Relaxed surfaces of FePt2Zn (I4/mmm)

Miller indices refer to the conventional cell with roughly a = 4.0 Å, c = 7.1 Å. A slab's termination, or an adsorbate's site, needn't be the most stable one. Unless it was free, the lattice is the bulk crystal's, which may come from another functional.

A (112) slab (5 Fe, 10 Pt and 5 Zn atoms, net moment 19.5 μB), relaxed in r2SCAN:
20
Lattice="4.5476 0 0 0 5.6159 0 0 0 23.055" pbc="T T F"
Zn 1.964 0 6.959
Fe 1.964 2.808 7.135
Pt 4.263 1.403 7.192
Pt 4.263 4.213 7.192
Fe 0.038 0 9.306
Pt 2.288 1.395 9.314
Zn 0.025 2.808 9.336
Pt 2.288 4.221 9.314
Zn 2.814 0 11.527
Pt 0.54 1.403 11.527
Fe 2.814 2.808 11.527
Pt 0.54 4.213 11.527
Fe 1.042 0 13.749
Pt 3.339 1.395 13.741
Zn 1.055 2.808 13.719
Pt 3.339 4.221 13.741
Pt 1.364 1.403 15.863
Fe 3.664 2.808 15.92
Pt 1.364 4.213 15.863
Zn 3.664 0 16.095

A (213) slab (16 Fe, 32 Pt and 16 Zn atoms, net moment 61.1 μB), relaxed in r2SCAN:
64
Lattice="8.8795 0 0 -1.7759 8.9201 0 0 0 25.6148" pbc="T T F"
Zn 7.214 5.822 7.255
Pt 0.109 3.917 7.682
Pt -0.809 8.242 7.656
Fe 1.789 1.917 7.853
Fe 0.93 6.39 7.903
Pt 2.73 4.397 8.273
Pt 1.811 8.883 8.256
Zn 4.49 2.495 8.37
Zn 3.593 6.954 8.394
Pt 6.199 0.514 8.925
Pt 5.352 5.004 8.893
Fe 7.053 3.059 9.105
Fe 6.163 7.541 9.172
Pt -0.049 1.181 9.487
Pt -0.889 5.597 9.706
Zn 0.901 3.643 10.033
Zn -0.009 8.132 10.029
Pt 2.671 1.72 10.306
Pt 1.789 6.187 10.349
Fe 3.569 4.209 10.663
Fe 2.69 8.66 10.65
Pt 5.319 2.283 11.001
Pt 4.436 6.7 11.048
Zn 7.127 0.292 11.348
Zn 6.211 4.747 11.399
Pt 7.976 2.795 11.715
Pt 7.09 7.25 11.76
Fe 0.875 0.848 12.049
Fe 0.009 5.296 12.142
Pt 1.781 3.328 12.457
Pt 0.883 7.794 12.473
Zn 3.555 1.372 12.78
Zn 2.661 5.836 12.835
Pt 3.557 8.334 13.142
Pt 4.435 3.88 13.158
Fe 6.207 1.911 13.473
Fe 5.34 6.359 13.566
Pt 7.119 4.413 13.9
Pt 6.229 8.877 13.854
Zn 0.004 2.46 14.216
Zn -0.912 6.915 14.267
Pt 1.78 0.508 14.566
Pt 0.897 4.925 14.613
Fe 2.647 2.998 14.951
Fe 1.75 7.467 14.964
Pt 4.426 1.021 15.266
Pt 3.545 5.487 15.309
Zn 5.314 3.564 15.582
Zn 4.449 7.995 15.585
Pt 7.105 1.611 15.908
Pt 6.264 6.026 16.128
Fe 7.156 8.587 16.443
Fe 8.043 4.148 16.51
Pt 0.864 2.203 16.722
Pt 0.017 6.693 16.69
Zn 2.623 0.254 17.22
Zn 1.725 4.713 17.244
Pt 3.486 2.81 17.341
Pt 2.628 7.244 17.359
Fe 5.285 0.818 17.712
Fe 4.426 5.29 17.762
Pt 6.107 3.29 17.933
Pt 5.249 7.886 17.959
Zn 7.881 1.385 18.36

A (114) slab (14 Fe, 28 Pt and 14 Zn atoms, net moment 54.8 μB), relaxed in r2SCAN:
56
Lattice="5.6159 0 0 0 13.3168 0 0 0 24.7798" pbc="T T F"
Zn 0 2.41 7.281
Fe 2.808 2.421 7.355
Pt 1.412 10.856 8.035
Pt 4.204 10.856 8.035
Pt 1.405 4.4 8.082
Pt 4.211 4.4 8.082
Zn 0 6.517 8.426
Zn 2.808 12.946 8.412
Fe 2.808 6.451 8.65
Fe 0 12.841 8.667
Pt 1.402 1.638 9.341
Pt 4.214 1.638 9.341
Pt 1.407 8.442 9.396
Pt 4.209 8.442 9.396
Fe 2.808 10.563 10.12
Fe 0 3.826 10.153
Zn 2.808 3.803 10.163
Zn 0 10.542 10.178
Pt 1.393 5.978 10.844
Pt 4.222 5.978 10.844
Pt 1.413 12.679 10.946
Pt 4.203 12.679 10.946
Fe 0 8.137 11.595
Zn 2.808 8.132 11.588
Zn 0 1.479 11.653
Fe 2.808 1.479 11.669
Pt 1.401 3.62 12.39
Pt 4.215 3.62 12.39
Pt 1.41 10.279 12.39
Pt 4.206 10.279 12.39
Zn 0 5.762 13.127
Fe 2.808 5.761 13.11
Fe 0 12.421 13.185
Zn 2.808 12.426 13.192
Pt 1.413 7.878 13.834
Pt 4.203 7.878 13.834
Pt 1.393 1.262 13.936
Pt 4.222 1.262 13.936
Fe 0 3.415 14.626
Zn 2.808 3.437 14.617
Zn 0 10.016 14.602
Fe 2.808 9.994 14.66
Pt 1.402 5.603 15.439
Pt 4.214 5.603 15.439
Pt 1.407 12.115 15.384
Pt 4.209 12.115 15.384
Fe 2.808 0.789 16.13
Fe 0 7.716 16.113
Zn 0 0.724 16.354
Zn 2.808 7.611 16.368
Pt 1.405 2.841 16.698
Pt 4.211 2.841 16.698
Pt 1.412 9.701 16.744
Pt 4.204 9.701 16.744
Fe 2.808 4.82 17.424
Zn 0 4.831 17.499

A (111) slab (8 Fe, 16 Pt and 8 Zn atoms, net moment 31.4 μB), relaxed in r2SCAN with the first 12 atoms held:
32
Lattice="5.6159 0 0 -2.8079 7.6856 0 0 0 24.0219" pbc="T T F"
Fe 0 2.304 10.377
Zn 2.808 2.304 10.377
Pt 1.404 0.126 11.031
Pt 4.212 0.126 11.031
Zn 0 5.634 11.684
Fe 2.808 5.634 11.684
Pt 1.404 3.456 12.338
Pt 4.212 3.456 12.338
Zn 0 1.278 12.991
Fe 2.808 1.278 12.991
Pt -1.404 6.786 13.645
Pt 1.404 6.786 13.645
Pt -1.39 5.447 7.254
Pt 1.39 5.447 7.254
Zn 0 3.271 7.551
Fe 2.808 3.379 7.82
Pt 1.417 1.304 8.439
Pt 4.199 1.304 8.439
Zn 2.808 6.827 8.924
Fe 0 6.782 8.989
Pt -1.398 4.514 9.777
Pt 1.398 4.514 9.777
Fe 0 4.552 14.292
Zn 2.808 4.553 14.258
Pt 1.402 2.307 15.035
Pt 4.214 2.307 15.035
Fe 0 0.158 15.594
Zn 2.808 0.198 15.765
Pt -1.406 5.674 16.183
Pt 1.406 5.674 16.183
Fe 2.808 3.64 16.744
Zn 0 3.608 16.835
